Relaxed structures: Lu2ZrO5

Films of Lu2ZrO5 with (001) faces were cut to different thicknesses. Each has the bulk's composition, and bare surfaces. Indices refer to the conventional cell of the ordered crystal (Cmcm). The in-plane lattice was held at the bulk's, and all atoms relaxed.

Lu2ZrO5 (Cmcm), relaxed in HSE06:
{"group": "Cmcm", "cell": {"a": 4.062, "b": 10.962, "c": 10.77}, "sites": [["Lu", "8f", 0, 0.1398, 0.5643], ["O", "4c", 0, 0.2573, 0.75], ["O", "8f", 0, 0.0482, 0.1183], ["O", "8f", 0, 0.2939, 0.0838], ["Zr", "4c", 0, 0.179, 0.25]]}

Lu2ZrO5 (Cmcm), relaxed in PBEsol:
{"group": "Cmcm", "cell": {"a": 4.043, "b": 10.904, "c": 10.717}, "sites": [["Lu", "8f", 0, 0.1397, 0.5639], ["O", "4c", 0, 0.2553, 0.75], ["O", "8f", 0, 0.048, 0.1183], ["O", "8f", 0, 0.2947, 0.0826], ["Zr", "4c", 0, 0.1805, 0.25]]}

Lu2ZrO5 (Cmcm), relaxed in r2SCAN:
{"group": "Cmcm", "cell": {"a": 4.059, "b": 10.937, "c": 10.772}, "sites": [["Lu", "8f", 0, 0.1397, 0.5641], ["O", "4c", 0, 0.2556, 0.75], ["O", "8f", 0, 0.0481, 0.1182], ["O", "8f", 0, 0.2948, 0.0828], ["Zr", "4c", 0, 0.1799, 0.25]]}

Lu2ZrO5 (Cmcm), relaxed in r2SCAN+D3(BJ):
{"group": "Cmcm", "cell": {"a": 4.05, "b": 10.914, "c": 10.747}, "sites": [["Lu", "8f", 0, 0.1395, 0.5642], ["O", "4c", 0, 0.2554, 0.75], ["O", "8f", 0, 0.048, 0.1182], ["O", "8f", 0, 0.295, 0.0827], ["Zr", "4c", 0, 0.1801, 0.25]]}

The (001) surface of Lu2ZrO5 (Cmcm), 5.4 Å film, relaxed in HSE06:
8
Lattice="5.8452 0.0013 0 -1.4123 3.8086 0 0 0 16.9901" pbc="T T F"
Lu 1.416 0.525 6.726
O 1.313 2.653 6.727
O 3.993 3.647 7.111
O 2.629 0.975 8.495
Zr 2.686 3.162 8.495
O 3.993 3.647 9.879
Lu 1.416 0.525 10.264
O 1.313 2.653 10.263

The (001) surface of Lu2ZrO5 (Cmcm), 5.4 Å film, relaxed in PBEsol:
8
Lattice="5.8148 0 0 -1.4058 3.7911 0 0 0 16.9901" pbc="T T F"
Lu 1.412 0.523 6.732
O 1.314 2.643 6.724
O 3.975 3.63 7.111
O 2.599 0.964 8.495
Zr 2.66 3.142 8.495
O 3.975 3.63 9.879
Lu 1.412 0.523 10.258
O 1.314 2.643 10.266

The (001) surface of Lu2ZrO5 (Cmcm), 5.4 Å film, relaxed in r2SCAN:
8
Lattice="5.8332 -0.0017 0 -1.4113 3.8061 0 0 0 16.9901" pbc="T T F"
Lu 1.416 0.525 6.722
O 1.31 2.65 6.718
O 3.988 3.644 7.106
O 2.612 0.969 8.495
Zr 2.673 3.156 8.495
O 3.988 3.644 9.884
Lu 1.416 0.525 10.268
O 1.31 2.65 10.272

The (001) surface of Lu2ZrO5 (Cmcm), 5.4 Å film, relaxed in r2SCAN+D3(BJ):
8
Lattice="5.8206 -0.0015 0 -1.4081 3.7975 0 0 0 16.9901" pbc="T T F"
Lu 1.413 0.524 6.719
O 1.31 2.646 6.713
O 3.978 3.635 7.105
O 2.603 0.965 8.495
Zr 2.667 3.149 8.495
O 3.978 3.635 9.885
Lu 1.413 0.524 10.271
O 1.31 2.646 10.277

The (001) surface of Lu2ZrO5 (Cmcm), 10.7 Å film, relaxed in HSE06:
16
Lattice="5.8452 0.0013 0 -1.4123 3.8086 0 0 0 22.3488" pbc="T T F"
Lu 1.424 0.528 6.746
O 1.322 2.656 6.698
O 4.002 3.65 7.102
Zr 2.647 3.148 8.406
O 2.652 0.983 8.462
O 3.945 3.629 9.895
O 1.421 2.693 10.249
Lu 1.446 0.536 10.521
Lu 2.987 3.274 11.828
O 3.012 1.117 12.099
O 0.488 0.181 12.454
Zr 1.786 0.662 13.943
O 1.781 2.826 13.887
O 0.431 0.16 15.247
Lu 3.009 3.282 15.603
O 3.111 1.153 15.651

The (001) surface of Lu2ZrO5 (Cmcm), 10.7 Å film, relaxed in PBEsol:
16
Lattice="5.8148 0 0 -1.4058 3.7911 0 0 0 22.3488" pbc="T T F"
O 1.333 2.65 6.693
Lu 1.431 0.531 6.756
O 3.998 3.639 7.128
Zr 2.626 3.13 8.419
O 2.623 0.973 8.477
O 3.926 3.612 9.907
O 1.408 2.678 10.26
Lu 1.438 0.533 10.524
Lu 2.971 3.258 11.824
O 3.001 1.113 12.088
O 0.483 0.179 12.442
Zr 1.783 0.661 13.929
O 1.786 2.819 13.872
O 0.411 0.152 15.221
Lu 2.978 3.26 15.593
O 3.076 1.141 15.656

The (001) surface of Lu2ZrO5 (Cmcm), 10.7 Å film, relaxed in r2SCAN:
16
Lattice="5.8332 -0.0017 0 -1.4113 3.8061 0 0 0 22.3488" pbc="T T F"
Lu 1.422 0.527 6.739
O 1.316 2.653 6.684
O 3.995 3.646 7.099
Zr 2.632 3.141 8.407
O 2.629 0.975 8.466
O 3.937 3.625 9.897
O 1.408 2.687 10.259
Lu 1.442 0.535 10.521
Lu 2.98 3.27 11.828
O 3.014 1.118 12.09
O 0.485 0.18 12.451
Zr 1.789 0.664 13.942
O 1.793 2.829 13.882
O 0.427 0.158 15.25
Lu 3 3.277 15.609
O 3.106 1.152 15.665

The (001) surface of Lu2ZrO5 (Cmcm), 10.7 Å film, relaxed in r2SCAN+D3(BJ):
16
Lattice="5.8206 -0.0015 0 -1.4081 3.7975 0 0 0 22.3488" pbc="T T F"
Lu 1.414 0.524 6.743
O 1.31 2.646 6.687
O 3.979 3.635 7.098
Zr 2.623 3.132 8.411
O 2.618 0.971 8.472
O 3.929 3.617 9.897
O 1.403 2.68 10.261
Lu 1.438 0.533 10.522
Lu 2.975 3.263 11.827
O 3.01 1.116 12.087
O 0.484 0.179 12.452
Zr 1.79 0.664 13.938
O 1.795 2.825 13.877
O 0.433 0.161 15.251
Lu 2.999 3.272 15.606
O 3.102 1.15 15.662

The (001) surface of Lu2ZrO5 (Cmcm), 16.1 Å film, relaxed in HSE06:
24
Lattice="5.8452 0.0013 0 -1.4123 3.8086 0 0 0 27.7074" pbc="T T F"
Lu 1.423 0.528 6.725
O 1.322 2.657 6.679
O 4.004 3.651 7.097
O 2.646 0.981 8.446
Zr 2.643 3.146 8.396
O 3.935 3.625 9.886
O 1.414 2.69 10.234
Lu 1.435 0.532 10.487
Lu 2.985 3.273 11.838
O 3.012 1.117 12.063
O 0.487 0.181 12.435
Zr 1.833 0.68 13.854
O 1.777 2.825 13.854
O 0.487 0.181 15.272
O 3.012 1.117 15.644
Lu 2.985 3.273 15.87
Lu 1.435 0.532 17.221
O 1.414 2.69 17.474
O 3.935 3.625 17.821
O 2.646 0.981 19.262
Zr 2.643 3.146 19.311
O 4.004 3.651 20.61
Lu 1.423 0.528 20.982
O 1.322 2.657 21.028

The (001) surface of Lu2ZrO5 (Cmcm), 16.1 Å film, relaxed in PBEsol:
24
Lattice="5.8148 0 0 -1.4058 3.7911 0 0 0 27.7074" pbc="T T F"
O 1.327 2.648 6.689
Lu 1.425 0.528 6.75
O 3.994 3.637 7.134
Zr 2.617 3.127 8.423
O 2.612 0.969 8.474
O 3.913 3.607 9.91
O 1.397 2.674 10.258
Lu 1.424 0.528 10.506
Lu 2.967 3.256 11.844
O 3.001 1.113 12.059
O 0.479 0.178 12.442
Zr 1.834 0.68 13.854
O 1.785 2.818 13.854
O 0.479 0.178 15.265
O 3.001 1.113 15.649
Lu 2.967 3.256 15.864
Lu 1.424 0.528 17.202
O 1.397 2.674 17.449
O 3.913 3.607 17.797
O 2.612 0.969 19.233
Zr 2.617 3.127 19.285
O 3.994 3.637 20.574
Lu 1.425 0.528 20.957
O 1.327 2.648 21.018

The (001) surface of Lu2ZrO5 (Cmcm), 16.1 Å film, relaxed in r2SCAN:
24
Lattice="5.8332 -0.0017 0 -1.4113 3.8061 0 0 0 27.7074" pbc="T T F"
Lu 1.421 0.527 6.719
O 1.316 2.653 6.666
O 3.997 3.647 7.092
O 2.623 0.973 8.45
Zr 2.629 3.139 8.396
O 3.928 3.621 9.887
O 1.402 2.684 10.243
Lu 1.432 0.531 10.487
Lu 2.98 3.27 11.836
O 3.016 1.119 12.052
O 0.486 0.18 12.434
Zr 1.839 0.682 13.854
O 1.791 2.829 13.854
O 0.486 0.18 15.274
O 3.016 1.119 15.656
Lu 2.98 3.27 15.872
Lu 1.432 0.531 17.22
O 1.402 2.684 17.464
O 3.928 3.621 17.82
O 2.623 0.973 19.258
Zr 2.629 3.139 19.311
O 3.997 3.647 20.616
Lu 1.421 0.527 20.988
O 1.316 2.653 21.042

The (001) surface of Lu2ZrO5 (Cmcm), 16.1 Å film, relaxed in r2SCAN+D3(BJ):
24
Lattice="5.8206 -0.0015 0 -1.4081 3.7975 0 0 0 27.7074" pbc="T T F"
Lu 1.416 0.525 6.728
O 1.313 2.647 6.673
O 3.984 3.637 7.098
Zr 2.621 3.132 8.406
O 2.615 0.969 8.46
O 3.921 3.614 9.893
O 1.398 2.678 10.251
Lu 1.43 0.53 10.494
Lu 2.976 3.263 11.84
O 3.013 1.117 12.055
O 0.485 0.18 12.437
Zr 1.838 0.682 13.854
O 1.792 2.824 13.854
O 0.485 0.18 15.27
O 3.013 1.117 15.652
Lu 2.976 3.263 15.867
Lu 1.43 0.53 17.214
O 1.398 2.678 17.456
O 3.921 3.614 17.814
O 2.615 0.969 19.247
Zr 2.621 3.132 19.301
O 3.984 3.637 20.61
Lu 1.416 0.525 20.98
O 1.313 2.647 21.034
